Relaxed structures: P-6m2 MoC(10-11) on Pnma PtSi(101)

8 cells of MoC(10-11) on 3 of PtSi(101), with [11-2-3] along [10-1]; the film is strained by +1.0% and −0.6% in the plane and −0.2% along its normal. The learned potential PET-MAD placed the film on the substrate, for up to three pairs of terminations. DFT then relaxed up to 6 Å on each side of the interface, with the rest of the substrate held and the rest of the film rigid, and the same atoms of each slab alone.

The interface (56 C, 56 Mo, 36 Pt and 36 Si atoms), relaxed in r2SCAN+rVV10:
184
Lattice="0 8.1648 0 -10.8184 0 0 0 0 38.4" pbc="T T F"
Si -9.918 5.942 7.215
Si -6.311 5.942 7.215
Si -2.705 5.942 7.215
Pt -9.918 0.203 7.347
Pt -6.312 0.203 7.347
Pt -2.706 0.203 7.347
Pt -8.12 4.354 7.311
Pt -4.514 4.354 7.311
Pt -0.908 4.354 7.311
Si -9.919 2.577 7.876
Si -6.313 2.577 7.876
Si -2.707 2.577 7.876
Si -8.114 0.484 8.781
Si -4.508 0.484 8.781
Si -0.901 0.484 8.781
Si -8.106 5.231 9.455
Si -4.5 5.231 9.455
Si -0.893 5.231 9.455
Pt -8.121 2.79 9.71
Pt -4.515 2.79 9.71
Pt -0.909 2.79 9.71
Pt -9.908 6.804 9.738
Pt -6.302 6.804 9.738
Pt -2.696 6.804 9.738
Pt -8.108 0.395 11.233
Pt -4.502 0.395 11.233
Pt -0.896 0.395 11.233
Pt -9.922 4.449 11.293
Pt -6.316 4.449 11.293
Pt -2.71 4.449 11.293
Si -9.914 2.035 11.41
Si -6.308 2.035 11.41
Si -2.702 2.035 11.41
Si -9.917 6.823 12.113
Si -6.311 6.823 12.113
Si -2.705 6.823 12.113
Si -8.114 4.743 12.884
Si -4.508 4.743 12.884
Si -0.901 4.743 12.884
Si -4.51 1.386 13.533
Si -8.153 1.431 13.576
Si -0.941 1.359 13.573
Pt -6.336 3.053 13.72
Pt -4.492 7.13 13.686
Pt -0.876 7.117 13.722
Pt -8.086 7.182 13.669
Pt -10.019 3.03 13.759
Pt -2.767 2.999 13.787
Pt -6.202 0.706 15.23
Pt -8.229 4.853 15.178
Pt -9.861 0.556 15.318
Pt -2.691 0.618 15.325
Pt -1.062 4.692 15.321
Pt -4.634 4.868 15.3
Si -6.457 6.431 15.492
Si -2.774 6.404 15.561
Si -10.033 6.331 15.669
Si -6.157 3.021 16.137
Si -9.882 2.997 16.182
Si -2.557 2.908 16.285
Si -8.097 1.109 16.937
Si -0.807 0.723 16.98
Si -4.565 0.98 17.217
Pt -7.963 3.447 17.509
Si -4.666 5.962 17.62
Pt -6.635 7.534 17.592
Pt -4.413 3.412 17.689
Si -1.489 5.401 17.672
Pt -0.741 2.879 17.882
Pt -2.736 7.578 17.851
Pt -10.47 6.924 17.964
Si -8.286 5.738 18.227
Mo -0.707 0.656 19.798
Mo -3.356 1.674 19.79
Mo -6.133 2.605 19.816
Mo -3.404 5.591 19.794
Mo -8.882 3.635 19.906
Mo -0.639 4.712 19.911
Mo -6.02 6.68 19.937
Mo -8.727 7.843 19.874
C -2.603 7.794 20.042
C -10.772 2.695 20.108
C -10.685 6.851 20.136
C -5.29 0.657 20.199
C -2.627 3.659 20.202
C -5.344 4.614 20.194
C -8.043 5.747 20.155
C -8.021 1.651 20.251
Mo -1.453 6.804 21.646
Mo -4.12 7.817 21.648
Mo -6.823 0.685 21.706
Mo -9.565 1.692 21.709
Mo -1.45 2.723 21.701
Mo -4.147 3.717 21.701
Mo -6.851 4.734 21.685
Mo -9.55 5.795 21.687
C -0.68 0.669 21.954
C -3.362 1.687 21.959
C -6.077 2.703 21.972
C -8.783 3.722 22.017
C -0.669 4.786 22.012
C -3.374 5.771 21.963
C -6.07 6.783 22.02
C -8.762 7.83 21.999
Mo -2.193 0.716 23.557
Mo -4.886 1.733 23.567
Mo -7.596 2.76 23.576
Mo -10.302 3.788 23.579
Mo -2.195 4.81 23.568
Mo -4.89 5.822 23.566
Mo -7.594 6.846 23.575
Mo -10.312 7.861 23.562
C -6.817 0.728 23.876
C -9.526 1.75 23.877
C -1.412 2.775 23.868
C -4.114 3.788 23.868
C -6.817 4.812 23.869
C -9.527 5.842 23.867
C -1.416 6.859 23.854
C -4.112 7.873 23.861
Mo -8.351 0.77 25.438
Mo -0.237 1.79 25.438
Mo -2.942 2.811 25.438
Mo -5.646 3.831 25.438
Mo -8.351 4.852 25.438
Mo -0.237 5.872 25.438
Mo -2.942 6.893 25.438
Mo -5.646 7.914 25.438
C -2.164 0.776 25.75
C -4.869 1.797 25.75
C -7.574 2.818 25.75
C -10.278 3.838 25.75
C -2.164 4.859 25.75
C -4.869 5.88 25.75
C -7.574 6.9 25.75
C -10.278 7.921 25.75
Mo -3.687 0.844 27.303
Mo -6.392 1.865 27.303
Mo -9.096 2.885 27.303
Mo -0.983 3.906 27.303
Mo -3.687 4.926 27.303
Mo -6.392 5.947 27.303
Mo -9.096 6.967 27.303
Mo -0.983 7.988 27.303
C -8.314 0.872 27.61
C -0.2 1.892 27.61
C -2.905 2.913 27.61
C -5.61 3.934 27.61
C -8.314 4.954 27.61
C -0.2 5.975 27.61
C -2.905 6.995 27.61
C -5.61 8.016 27.61
Mo -9.844 0.914 29.191
Mo -1.73 1.934 29.191
Mo -4.435 2.955 29.191
Mo -7.139 3.975 29.191
Mo -9.844 4.996 29.191
Mo -1.73 6.016 29.191
Mo -4.435 7.037 29.191
Mo -7.139 8.058 29.191
C -3.659 0.919 29.465
C -6.364 1.939 29.465
C -9.068 2.96 29.465
C -0.954 3.981 29.465
C -3.659 5.001 29.465
C -6.364 6.022 29.465
C -9.068 7.042 29.465
C -0.954 8.063 29.465
Mo -5.199 0.926 31.026
Mo -7.904 1.947 31.026
Mo -10.608 2.967 31.026
Mo -2.494 3.988 31.026
Mo -5.199 5.009 31.026
Mo -7.904 6.029 31.026
Mo -10.608 7.05 31.026
Mo -2.494 8.07 31.026
C -9.801 1.018 31.272
C -1.687 2.038 31.272
C -4.392 3.059 31.272
C -7.096 4.079 31.272
C -9.801 5.1 31.272
C -1.687 6.121 31.272
C -4.392 7.141 31.272
C -7.096 8.162 31.272

The strained slab of P-6m2 MoC(10-11) alone (56 C and 56 Mo atoms), relaxed in r2SCAN+rVV10:
112
Lattice="0 8.1648 0 -10.8184 0 0 0 0 25.6" pbc="T T F"
Mo -0.697 0.592 7.099
Mo -3.401 1.613 7.099
Mo -6.106 2.633 7.099
Mo -8.81 3.654 7.099
Mo -0.697 4.674 7.099
Mo -3.401 5.695 7.099
Mo -6.106 6.716 7.099
Mo -8.81 7.736 7.099
C -5.315 0.642 7.32
C -8.019 1.662 7.32
C -10.724 2.683 7.32
C -2.61 3.703 7.32
C -5.315 4.724 7.32
C -8.019 5.745 7.32
C -10.724 6.765 7.32
C -2.61 7.786 7.32
Mo -6.851 0.668 8.887
Mo -9.556 1.688 8.887
Mo -1.442 2.709 8.887
Mo -4.146 3.729 8.887
Mo -6.851 4.75 8.887
Mo -9.556 5.771 8.887
Mo -1.442 6.791 8.887
Mo -4.146 7.812 8.887
C -0.668 0.668 9.166
C -3.373 1.689 9.166
C -6.078 2.709 9.166
C -8.782 3.73 9.166
C -0.668 4.75 9.166
C -3.373 5.771 9.166
C -6.078 6.792 9.166
C -8.782 7.812 9.166
Mo -2.196 0.714 10.757
Mo -4.901 1.734 10.757
Mo -7.605 2.755 10.757
Mo -10.31 3.776 10.757
Mo -2.196 4.796 10.757
Mo -4.901 5.817 10.757
Mo -7.605 6.837 10.757
Mo -10.31 7.858 10.757
C -6.827 0.727 11.061
C -9.532 1.747 11.061
C -1.418 2.768 11.061
C -4.123 3.789 11.061
C -6.827 4.809 11.061
C -9.532 5.83 11.061
C -1.418 6.85 11.061
C -4.123 7.871 11.061
Mo -8.357 0.768 12.626
Mo -0.243 1.789 12.626
Mo -2.948 2.809 12.626
Mo -5.653 3.83 12.626
Mo -8.357 4.85 12.626
Mo -0.243 5.871 12.626
Mo -2.948 6.892 12.626
Mo -5.653 7.912 12.626
C -2.171 0.775 12.937
C -4.875 1.796 12.937
C -7.58 2.816 12.937
C -10.284 3.837 12.937
C -2.171 4.857 12.937
C -4.875 5.878 12.937
C -7.58 6.899 12.937
C -10.284 7.919 12.937
Mo -3.694 0.842 14.49
Mo -6.398 1.863 14.49
Mo -9.103 2.884 14.49
Mo -0.989 3.904 14.49
Mo -3.694 4.925 14.49
Mo -6.398 5.945 14.49
Mo -9.103 6.966 14.49
Mo -0.989 7.987 14.49
C -8.321 0.87 14.797
C -0.207 1.891 14.797
C -2.911 2.912 14.797
C -5.616 3.932 14.797
C -8.321 4.953 14.797
C -0.207 5.973 14.797
C -2.911 6.994 14.797
C -5.616 8.014 14.797
Mo -9.85 0.912 16.378
Mo -1.736 1.933 16.378
Mo -4.441 2.953 16.378
Mo -7.146 3.974 16.378
Mo -9.85 4.994 16.378
Mo -1.736 6.015 16.378
Mo -4.441 7.036 16.378
Mo -7.146 8.056 16.378
C -3.665 0.917 16.652
C -6.37 1.938 16.652
C -9.075 2.958 16.652
C -0.961 3.979 16.652
C -3.665 5 16.652
C -6.37 6.02 16.652
C -9.075 7.041 16.652
C -0.961 8.062 16.652
Mo -5.205 0.925 18.213
Mo -7.91 1.945 18.213
Mo -10.615 2.966 18.213
Mo -2.501 3.987 18.213
Mo -5.205 5.007 18.213
Mo -7.91 6.028 18.213
Mo -10.615 7.048 18.213
Mo -2.501 8.069 18.213
C -9.807 1.016 18.459
C -1.693 2.037 18.459
C -4.398 3.057 18.459
C -7.103 4.078 18.459
C -9.807 5.098 18.459
C -1.693 6.119 18.459
C -4.398 7.14 18.459
C -7.103 8.16 18.459
